Relaxed surfaces of CoMgLiO3 (C2/m)

Miller indices refer to the conventional cell with roughly a = 5.0 Å, b = 8.6 Å, c = 5.0 Å, beta = 109.5°. A slab's termination, or an adsorbate's site, needn't be the most stable one. Unless it was free, the lattice is the bulk crystal's, which may come from another functional.

A (131) slab (12 Co, 12 Li, 12 Mg and 36 O atoms), relaxed in r2SCAN+rVV10:
72
Lattice="6.3842 0 0 2.6204 7.7055 0 0 0 24.5738" pbc="T T F"
Li 5.427 0.241 7.187
O 3.376 1.027 7.15
O 6.153 2.344 7.232
O 2.111 3.432 7.23
O 7.312 5.985 7.209
Mg 5.467 6.773 7.21
Co 1.579 1.618 7.331
Mg 4.101 2.878 7.259
Co 6.749 4.171 7.316
O 4.893 4.766 7.312
Li 2.82 5.518 7.262
O 3.589 7.496 7.328
Li 3.491 0.953 9.246
O 1.553 1.496 9.185
Li 2.302 3.554 9.243
O 6.632 4.211 9.166
Mg 7.378 6.118 9.242
Mg 6.043 2.227 9.251
O 4.19 2.995 9.332
Co 4.809 4.822 9.259
O 3.013 5.534 9.263
O 5.371 6.662 9.255
Co 3.576 7.377 9.25
O 5.503 0.278 9.364
O 4.812 4.714 11.208
Li 5.526 6.736 11.245
O 3.507 7.429 11.202
Co 5.437 0.322 11.288
O 3.628 1.045 11.274
Mg 1.627 1.6 11.291
O 6.007 2.17 11.27
Co 4.197 2.887 11.267
Li 6.732 4.185 11.326
Mg 2.936 5.463 11.279
O 7.445 6.196 11.34
O 2.36 3.486 11.369
O 5.436 0.22 13.234
Li 6.149 2.232 13.247
O 4.137 2.93 13.205
Mg 3.56 0.953 13.295
Co 2.3 3.53 13.307
O 6.874 4.246 13.304
Mg 4.87 4.817 13.282
O 2.869 5.372 13.3
Co 7.444 6.095 13.286
Li 3.591 7.386 13.328
O 1.685 1.703 13.366
O 5.61 6.693 13.372
O 2.307 3.422 15.242
O 7.378 6.139 15.21
Mg 5.503 0.299 15.331
O 3.484 0.883 15.311
Co 1.688 1.594 15.315
Li 4.195 2.862 15.33
Mg 6.838 4.189 15.322
Li 3.006 5.464 15.328
Co 5.541 6.745 15.324
O 3.746 7.46 15.319
O 6.249 2.206 15.408
O 4.944 4.921 15.389
Co 4.917 4.799 17.243
O 5.528 6.626 17.246
Li 3.677 0.899 17.312
O 1.604 1.651 17.262
Co 6.132 2.246 17.257
O 4.386 2.984 17.344
Mg 2.396 3.538 17.315
O 6.728 4.073 17.341
O 5.569 0.432 17.365
O 3.121 5.389 17.423
Li 7.454 6.175 17.386
Mg 3.65 7.349 17.364

A (10-1) slab (10 Co, 10 Li, 10 Mg and 30 O atoms), relaxed in r2SCAN+rVV10:
60
Lattice="5.7378 0 0 0 8.4887 0 0 0 22.6671" pbc="T T F"
O 1.242 0 7.248
Li 2.898 1.435 7.188
O 4.36 2.79 7.151
O 4.36 5.699 7.151
Li 2.898 7.054 7.188
O 4.458 0 7.298
Co 5.713 1.415 7.32
O 1.388 2.793 7.336
Mg 2.925 4.244 7.27
Mg 5.71 4.244 7.274
O 1.388 5.696 7.336
Co 5.713 7.074 7.32
O 0.048 1.47 9.173
Li 4.276 2.799 9.222
Li 4.276 5.689 9.222
O 0.048 7.019 9.173
Mg 1.445 0 9.278
Mg 4.269 0 9.304
Co 1.43 2.822 9.284
O 0.131 4.244 9.316
O 2.722 4.244 9.284
Co 1.43 5.667 9.284
O 2.816 1.463 9.407
O 2.816 7.026 9.407
O 1.462 2.779 11.219
O 1.462 5.71 11.219
O 1.533 0 11.342
O 4.165 0 11.325
Co 2.849 1.43 11.334
Li 5.718 1.458 11.334
Mg 2.849 4.244 11.334
Mg 5.718 4.244 11.334
Li 5.718 7.031 11.334
Co 2.849 7.059 11.334
O 4.237 2.779 11.448
O 4.237 5.71 11.448
O 2.883 1.463 13.26
O 2.883 7.026 13.26
Mg 1.43 0 13.363
Mg 4.253 0 13.39
Li 1.422 2.799 13.446
Co 4.269 2.822 13.383
O 2.976 4.244 13.383
O 5.568 4.244 13.351
Li 1.422 5.689 13.446
Co 4.269 5.667 13.383
O 5.65 1.47 13.494
O 5.65 7.019 13.494
Co 5.724 1.415 15.347
O 4.311 2.793 15.331
O 4.311 5.696 15.331
Co 5.724 7.074 15.347
O 1.24 0 15.369
O 4.456 0 15.419
Mg 2.773 4.244 15.397
Mg 5.726 4.244 15.393
Li 2.801 1.435 15.479
O 1.339 2.79 15.516
O 1.339 5.699 15.516
Li 2.801 7.054 15.479

A (131) slab (18 Co, 18 Li, 18 Mg and 54 O atoms), relaxed in r2SCAN+rVV10 with the first 36 atoms held:
108
Lattice="6.3842 0 0 2.6204 7.7055 0 0 0 30.6175" pbc="T T F"
O 5.436 0.219 13.23
O 4.135 2.93 13.204
Mg 3.562 0.96 13.294
Li 6.151 2.236 13.269
Co 2.3 3.531 13.303
O 6.876 4.248 13.296
Mg 4.873 4.812 13.294
O 2.869 5.376 13.293
Co 7.445 6.094 13.286
Li 3.594 7.389 13.32
O 1.689 1.7 13.358
O 5.61 6.695 13.385
O 2.3 3.428 15.245
O 7.384 6.138 15.218
Mg 5.501 0.315 15.309
O 3.497 0.879 15.307
Co 1.689 1.597 15.3
Li 4.222 2.892 15.334
Mg 6.811 4.168 15.309
Li 3.015 5.444 15.283
Co 5.548 6.739 15.317
O 3.741 7.457 15.31
O 6.238 2.198 15.399
O 4.937 4.908 15.373
O 1.628 1.641 17.233
Li 3.643 0.947 17.298
Co 6.176 2.242 17.332
O 4.369 2.959 17.325
Mg 2.365 3.523 17.323
O 6.745 4.087 17.322
Co 4.938 4.805 17.315
Li 7.471 6.1 17.349
O 5.549 6.636 17.259
Mg 3.675 7.376 17.323
O 5.565 0.411 17.387
O 3.102 5.406 17.414
Li 5.427 0.241 7.187
O 3.375 1.027 7.15
O 6.153 2.344 7.233
O 2.111 3.432 7.23
O 7.312 5.984 7.209
Mg 5.467 6.772 7.21
Co 1.579 1.617 7.331
Mg 4.101 2.878 7.259
Co 6.749 4.17 7.317
O 4.892 4.765 7.312
Li 2.82 5.518 7.262
O 3.589 7.496 7.328
Li 3.491 0.953 9.246
O 1.552 1.496 9.185
Li 2.302 3.554 9.243
O 6.632 4.211 9.166
Mg 7.378 6.118 9.243
Mg 6.043 2.227 9.253
O 4.19 2.995 9.332
Co 4.809 4.822 9.26
O 3.012 5.534 9.262
O 5.371 6.661 9.255
Co 3.576 7.377 9.25
O 5.503 0.278 9.364
O 4.812 4.714 11.209
Li 5.525 6.735 11.243
O 3.508 7.429 11.202
Co 5.437 0.322 11.287
O 3.628 1.044 11.273
Mg 1.626 1.601 11.29
O 6.007 2.17 11.272
Co 4.197 2.887 11.268
Li 6.731 4.183 11.326
Mg 2.937 5.464 11.278
O 7.444 6.197 11.342
O 2.361 3.487 11.368
O 4.877 4.849 19.249
Co 5.564 0.308 19.33
O 6.178 2.139 19.276
Mg 4.3 2.872 19.339
Li 6.891 4.152 19.291
Co 3.041 5.449 19.35
O 7.615 6.166 19.346
Mg 5.611 6.735 19.327
O 3.61 7.292 19.344
O 3.73 0.906 19.416
Li 1.712 1.601 19.374
O 2.425 3.621 19.409
O 5.498 0.353 21.254
O 3.047 5.341 21.286
Co 3.661 0.958 21.367
O 1.867 1.674 21.363
Mg 6.244 2.218 21.375
O 4.225 2.802 21.355
Co 2.428 3.514 21.358
Li 4.935 4.781 21.374
Mg 7.578 6.108 21.365
O 5.685 6.84 21.433
Li 3.747 7.383 21.372
O 6.99 4.125 21.451
O 3.649 0.84 23.29
O 2.345 3.57 23.306
Co 6.873 4.165 23.3
Co 5.658 6.718 23.286
Li 5.574 0.389 23.43
Mg 1.77 1.563 23.407
O 6.309 2.351 23.409
Li 4.418 2.818 23.355
O 5.127 4.904 23.387
Mg 3.137 5.458 23.358
O 7.469 5.992 23.384
O 3.862 7.309 23.467
